Relaxed structures: P42/mnm RuO2(110) on Pm-3m ScAl3(100)

4 cells of RuO2(110) on 5 of ScAl3(100), with [1-12] along [012]; the film is strained by +3.7% and +2.1% in the plane and −1.3% along its normal. The learned potential PET-MAD placed the film on the substrate, for up to three pairs of terminations. DFT then relaxed up to 6 Å on each side of the interface, with the rest of the substrate held and the rest of the film rigid, and the same atoms of each slab alone.

The strained slab of P42/mnm RuO2(110) alone (64 O and 32 Ru atoms), relaxed in r2SCAN+rVV10:
96
Lattice="4.0794 8.1589 0 -8.1589 4.0794 0 0 0 25.6" pbc="T T F"
O -2.987 2.441 7.01
O -4.006 5.501 7.01
O 2.112 7.54 7.01
O -5.026 8.56 7.01
Ru -3.499 3.97 8.041
Ru 2.62 6.01 8.041
Ru -4.519 7.03 8.041
Ru 1.6 9.07 8.041
O -0.57 1.546 8.092
O -5.408 3.333 8.091
O -1.589 4.606 8.092
O 0.712 5.372 8.091
O -6.427 6.393 8.091
O -2.609 7.665 8.092
O -0.308 8.432 8.091
O -3.629 10.725 8.092
Ru 0.071 3.459 8.224
Ru -7.068 4.479 8.224
Ru -0.949 6.519 8.224
Ru -1.969 9.579 8.224
O -2.989 2.441 9.324
O -4.009 5.5 9.324
O 2.111 7.54 9.324
O -5.029 8.56 9.324
O 0.073 3.461 10.073
O -7.066 4.48 10.073
O -0.947 6.52 10.073
O -1.967 9.58 10.073
O -1.303 1.303 11.233
Ru -2.986 2.442 11.231
O -4.67 3.58 11.234
O -2.322 4.363 11.232
Ru -4.006 5.501 11.231
O 1.449 5.62 11.234
O -5.69 6.64 11.234
O -3.342 7.422 11.233
Ru 2.113 7.541 11.231
Ru -5.026 8.561 11.231
O 0.429 8.679 11.234
O -4.362 10.482 11.233
Ru 0.583 1.931 11.251
Ru -0.437 4.991 11.251
Ru -1.456 8.05 11.251
Ru -2.476 11.11 11.251
O 0.074 3.461 12.438
O -7.065 4.481 12.438
O -0.946 6.521 12.438
O -1.966 9.58 12.438
O -2.983 2.443 13.163
O -4.003 5.503 13.163
O 2.116 7.543 13.163
O -5.023 8.562 13.163
O -0.585 1.542 14.361
O -5.378 3.345 14.358
Ru 0.078 3.462 14.372
Ru -3.492 3.972 14.351
Ru -7.061 4.482 14.372
O -1.605 4.602 14.361
O 0.741 5.385 14.358
Ru 2.627 6.012 14.351
O -6.398 6.404 14.358
Ru -0.942 6.522 14.372
Ru -4.512 7.032 14.351
O -2.625 7.661 14.361
O -0.279 8.444 14.358
Ru 1.607 9.071 14.351
Ru -1.962 9.582 14.372
O -3.645 10.721 14.361
O -2.984 2.442 15.534
O -4.004 5.501 15.534
O 2.115 7.541 15.534
O -5.024 8.561 15.534
O 0.082 3.463 16.296
O -7.057 4.483 16.296
O -0.938 6.523 16.296
O -1.958 9.582 16.296
Ru -2.977 2.441 17.396
Ru -3.997 5.5 17.396
Ru 2.122 7.54 17.396
Ru -5.017 8.56 17.396
O -1.32 1.295 17.534
O -4.636 3.588 17.541
O -2.34 4.354 17.534
O 1.484 5.628 17.541
O -5.655 6.648 17.541
O -3.36 7.414 17.534
O 0.464 8.688 17.541
O -4.379 10.474 17.534
Ru 0.591 1.935 17.565
Ru -0.429 4.995 17.565
Ru -1.449 8.054 17.565
Ru -2.469 11.114 17.565
O 0.076 3.463 18.606
O -7.063 4.483 18.606
O -0.944 6.523 18.606
O -1.964 9.582 18.606

The interface (45 Al, 64 O, 32 Ru and 15 Sc atoms), relaxed in r2SCAN+rVV10:
156
Lattice="4.0794 8.1589 0 -8.1589 4.0794 0 0 0 36" pbc="T T F"
Sc 0 0.003 6.541
Al -2.04 2.045 6.519
Sc -4.08 4.083 6.541
Sc 0 4.083 6.541
Al -6.12 6.124 6.519
Al -2.04 6.124 6.519
Al 2.039 6.124 6.519
Sc -4.08 8.162 6.541
Sc 0 8.162 6.541
Al -2.04 10.204 6.519
Al -4.079 2.043 8.548
Al 0 2.043 8.548
Al -6.117 4.086 8.548
Al -2.038 4.086 8.548
Al 2.042 4.086 8.548
Al -4.079 6.122 8.548
Al 0 6.122 8.548
Al -2.038 8.165 8.548
Al 2.042 8.165 8.548
Al -4.079 10.202 8.548
Sc 0 0.001 10.622
Al -2.039 2.042 10.615
Sc -4.08 4.08 10.622
Sc 0 4.08 10.622
Al -6.118 6.121 10.615
Al -2.039 6.121 10.615
Al 2.041 6.121 10.615
Sc -4.08 8.16 10.622
Sc 0 8.16 10.622
Al -2.039 10.201 10.615
Al -2.035 4.082 12.647
Al 0.001 6.12 12.639
Al 2.038 8.158 12.648
Al -0.004 2.017 12.656
Al -4.072 2.064 12.656
Al -6.118 4.08 12.693
Al -4.087 6.138 12.678
Al -6.095 8.165 12.665
Al -2.062 8.154 12.665
Al -4.069 10.181 12.678
Sc -0.003 4.035 14.594
Sc 0.007 8.205 14.595
Sc -3.976 4.082 14.686
Al -6.103 6.127 14.701
Al 2.047 6.078 14.682
Al -2.042 6.16 14.682
Sc 3.981 8.157 14.687
Al -2.051 10.192 14.7
Sc -4.077 8.159 14.827
Al -2.037 2.04 14.862
Al -6.116 4.08 16.305
Al 0.003 6.119 16.294
Al -1.756 4.019 16.914
Al -4.205 6.073 16.878
Al 1.765 8.219 16.912
Al -3.942 10.243 16.88
Al 2.085 4.25 16.99
Al -2.074 7.988 16.989
Al -0.154 1.738 17.066
Al -3.915 2.342 17.067
O 0.997 3.01 17.751
O -0.984 9.226 17.75
O -6.113 4.077 17.997
O 0.007 6.117 17.986
O 2.315 5.178 18.616
O -2.302 7.057 18.614
Ru -4.073 8.158 18.64
O -4.755 6.199 18.668
O -3.391 10.116 18.669
O -0.276 0.944 18.811
Ru -2.033 2.039 18.768
O -3.79 3.133 18.812
O -1.351 3.977 18.786
Ru -3.057 5.062 18.821
Ru 3.07 7.174 18.821
O 1.364 8.259 18.784
Ru 0.471 4.583 19.164
Ru -6.575 5.613 19.169
Ru -0.457 7.652 19.163
Ru -1.571 10.701 19.169
O 1.05 3.065 20.247
O -1.034 9.17 20.247
O -6.112 4.078 20.287
O 0.008 6.118 20.275
O -4.071 8.158 20.747
O -2.031 2.039 20.854
O -3.041 5.123 20.852
O 3.06 7.114 20.851
Ru -3.56 6.633 22.025
Ru -4.579 9.682 22.024
O 0.356 1.137 22.123
O -4.415 2.941 22.123
Ru -2.535 3.567 22.053
O -0.659 4.189 22.118
O 1.708 4.979 22.118
O -5.432 6.008 22.115
O -1.688 7.258 22.118
O 0.679 8.048 22.118
Ru 2.556 8.669 22.053
O -2.708 10.308 22.114
Ru 1.037 3.06 22.153
Ru -6.109 4.079 22.164
Ru 0.01 6.119 22.162
Ru -1.017 9.177 22.153
O -2.03 2.038 23.303
O -3.05 5.098 23.303
O 3.07 7.138 23.303
O -4.07 8.158 23.303
O 1.026 3.058 24.028
O -6.113 4.078 24.028
O 0.007 6.118 24.028
O -1.013 9.178 24.028
O -0.351 0.898 25.226
Ru -2.034 2.037 25.237
O -3.718 3.177 25.223
O -1.371 3.958 25.226
Ru 0.516 4.587 25.216
Ru -3.054 5.097 25.237
O 2.401 5.217 25.223
Ru -6.623 5.607 25.216
O -4.737 6.237 25.223
O -2.391 7.018 25.226
Ru 3.065 7.136 25.237
Ru -0.504 7.646 25.216
Ru -4.074 8.156 25.237
O 1.382 8.276 25.223
O -3.411 10.077 25.226
Ru -1.524 10.706 25.216
O 1.028 3.058 26.399
O -6.111 4.077 26.399
O 0.008 6.117 26.399
O -1.011 9.177 26.399
O -2.038 2.035 27.161
O -3.057 5.095 27.161
O 3.062 7.135 27.161
O -4.077 8.155 27.161
Ru 1.023 3.053 28.261
Ru -6.116 4.072 28.261
Ru 0.003 6.112 28.261
Ru -1.017 9.172 28.261
O 0.385 1.142 28.399
O -4.458 2.926 28.406
Ru -2.548 3.567 28.43
O -0.635 4.201 28.399
O 1.661 4.966 28.406
O -5.478 5.986 28.406
Ru -3.568 6.627 28.43
O -1.655 7.261 28.399
O 0.641 8.026 28.406
Ru 2.552 8.666 28.43
Ru -4.588 9.686 28.43
O -2.675 10.32 28.399
O -2.033 2.039 29.471
O -3.053 5.098 29.471
O 3.066 7.138 29.471
O -4.073 8.158 29.471
